Relaxed structures: R-3m Sb2Te2Se(0001) on Fm-3m HfO2(111)

3 cells of Sb2Te2Se(0001) on 4 of HfO2(111), with [1-100] along [10-1]; the film is strained by −2.0% and −2.0% in the plane and +2.4% along its normal. The learned potential PET-MAD placed the film on the substrate, for up to three pairs of terminations. DFT then relaxed up to 6 Å on each side of the interface, with the rest of the substrate held and the rest of the film rigid, and the same atoms of each slab alone.

The interface (28 Hf, 56 O, 18 Sb, 9 Se and 18 Te atoms), relaxed in r2SCAN+rVV10:
129
Lattice="7.1247 0 0 -3.5624 6.1702 0 0 0 64" pbc="T T F"
O 0.002 2.056 6.986
O 3.564 2.056 6.986
O -1.779 5.141 6.986
O 1.783 5.141 6.986
Hf 1.778 3.079 7.785
Hf 5.341 3.079 7.785
Hf -0.003 6.164 7.785
Hf 3.559 6.164 7.785
O 1.782 1.027 8.517
O 5.344 1.027 8.517
O 0.001 4.112 8.517
O 3.563 4.112 8.517
O 1.781 3.083 9.919
O 5.344 3.083 9.919
O 0 6.168 9.919
O 3.562 6.168 9.919
Hf 1.775 1.026 10.661
Hf 5.337 1.026 10.661
Hf -0.006 4.111 10.661
Hf 3.556 4.111 10.661
O 0 2.055 11.388
O 3.562 2.055 11.388
O -1.782 5.14 11.388
O 1.781 5.14 11.388
O 1.781 1.028 12.856
O 5.343 1.028 12.856
O 0 4.114 12.856
O 3.562 4.114 12.856
Hf 0 2.057 13.583
Hf 3.562 2.057 13.583
Hf -1.781 5.142 13.583
Hf 1.781 5.142 13.583
O 0 0 14.31
O 3.562 0 14.31
O -1.781 3.085 14.31
O 1.781 3.085 14.31
O 0 2.057 15.764
O 3.562 2.057 15.764
O -1.781 5.142 15.764
O 1.781 5.142 15.764
Hf 0 0 16.492
Hf 3.562 0 16.492
Hf -1.781 3.085 16.492
Hf 1.781 3.085 16.492
O 1.781 1.028 17.219
O 5.343 1.028 17.219
O 0 4.114 17.219
O 3.562 4.114 17.219
O 0 0 18.673
O 3.562 0 18.673
O -1.781 3.085 18.673
O 1.781 3.085 18.673
Hf 1.781 1.028 19.4
Hf 5.343 1.028 19.4
Hf 0 4.114 19.4
Hf 3.562 4.114 19.4
O 0 2.057 20.128
O 3.562 2.057 20.128
O -1.781 5.142 20.128
O 1.781 5.142 20.128
O 1.805 1.026 21.589
O 5.318 1.018 21.6
O 0.008 4.133 21.583
O 3.554 4.105 21.619
Hf 0.001 2.058 22.34
Hf 3.561 2.052 22.323
Hf -1.778 5.144 22.331
Hf 1.775 5.14 22.324
O 0.007 0.028 23.043
O -1.742 3.088 23.053
O 1.747 3.066 23.073
O -0.012 6.157 23.105
O 3.584 2.099 24.442
O 1.827 5.13 24.45
O -0.017 2.037 24.515
O -1.839 5.124 24.473
Hf 3.566 0.005 25.219
Hf 1.802 3.082 25.207
Hf 5.335 3.096 25.199
Hf 3.543 6.157 25.195
O 1.838 1.041 25.962
O 5.305 0.991 25.987
O -0.005 4.147 25.951
O 3.544 4.097 26.031
Te 1.122 0.127 29.055
Te 4.704 2.232 29.053
Te 1.175 4.258 29.056
Sb 3.526 0.148 30.837
Sb -0.042 2.208 30.811
Sb 3.524 4.264 30.805
Se 5.878 0.163 32.638
Se 2.33 2.184 32.648
Se -1.206 4.271 32.641
Sb 1.15 0.15 34.467
Sb 4.712 2.207 34.467
Sb 1.15 4.263 34.467
Te 3.521 0.149 36.238
Te -0.041 2.206 36.238
Te 3.521 4.263 36.238
Te 5.897 0.148 39.433
Te 2.334 2.205 39.433
Te -1.228 4.261 39.433
Sb 1.148 0.147 41.203
Sb 4.71 2.204 41.203
Sb 1.148 4.261 41.203
Se 3.52 0.149 43.027
Se -0.042 2.206 43.027
Se 3.52 4.262 43.027
Sb 5.9 0.15 44.85
Sb 2.337 2.207 44.85
Sb -1.225 4.263 44.85
Te 1.146 0.149 46.621
Te 4.709 2.206 46.621
Te 1.146 4.263 46.621
Te 3.522 0.148 49.816
Te -0.04 2.205 49.816
Te 3.522 4.261 49.816
Sb 5.897 0.147 51.587
Sb 2.335 2.204 51.587
Sb -1.227 4.261 51.587
Se 1.151 0.151 53.421
Se 4.714 2.208 53.421
Se 1.151 4.264 53.421
Sb 3.53 0.15 55.259
Sb -0.032 2.207 55.259
Sb 3.53 4.263 55.259
Te 5.903 0.149 57.019
Te 2.34 2.206 57.019
Te -1.222 4.262 57.019

The strained slab of R-3m Sb2Te2Se(0001) alone (18 Sb, 9 Se and 18 Te atoms), relaxed in r2SCAN+rVV10:
45
Lattice="7.1247 0 0 -3.5624 6.1702 0 0 0 43.2" pbc="T T F"
Te 1.151 0.152 7.609
Te 4.714 2.209 7.609
Te 1.151 4.266 7.609
Sb 3.526 0.156 9.369
Sb -0.037 2.213 9.369
Sb 3.526 4.27 9.369
Se 5.904 0.155 11.206
Se 2.342 2.212 11.206
Se -1.221 4.269 11.206
Sb 1.157 0.156 13.039
Sb 4.719 2.212 13.039
Sb 1.157 4.269 13.039
Te 3.528 0.155 14.81
Te -0.034 2.212 14.81
Te 3.528 4.269 14.81
Te 5.904 0.154 18.005
Te 2.341 2.211 18.005
Te -1.221 4.268 18.005
Sb 1.154 0.153 19.775
Sb 4.717 2.21 19.775
Sb 1.154 4.267 19.775
Se 3.527 0.155 21.599
Se -0.035 2.212 21.599
Se 3.527 4.268 21.599
Sb 5.907 0.156 23.422
Sb 2.344 2.212 23.422
Sb -1.218 4.269 23.422
Te 1.153 0.155 25.194
Te 4.715 2.212 25.194
Te 1.153 4.269 25.194
Te 3.529 0.154 28.389
Te -0.034 2.211 28.389
Te 3.529 4.268 28.389
Sb 5.904 0.153 30.159
Sb 2.342 2.21 30.159
Sb -1.221 4.267 30.159
Se 1.158 0.157 31.993
Se 4.721 2.213 31.993
Se 1.158 4.27 31.993
Sb 3.537 0.156 33.831
Sb -0.025 2.213 33.831
Sb 3.537 4.269 33.831
Te 5.91 0.155 35.591
Te 2.347 2.212 35.591
Te -1.215 4.268 35.591
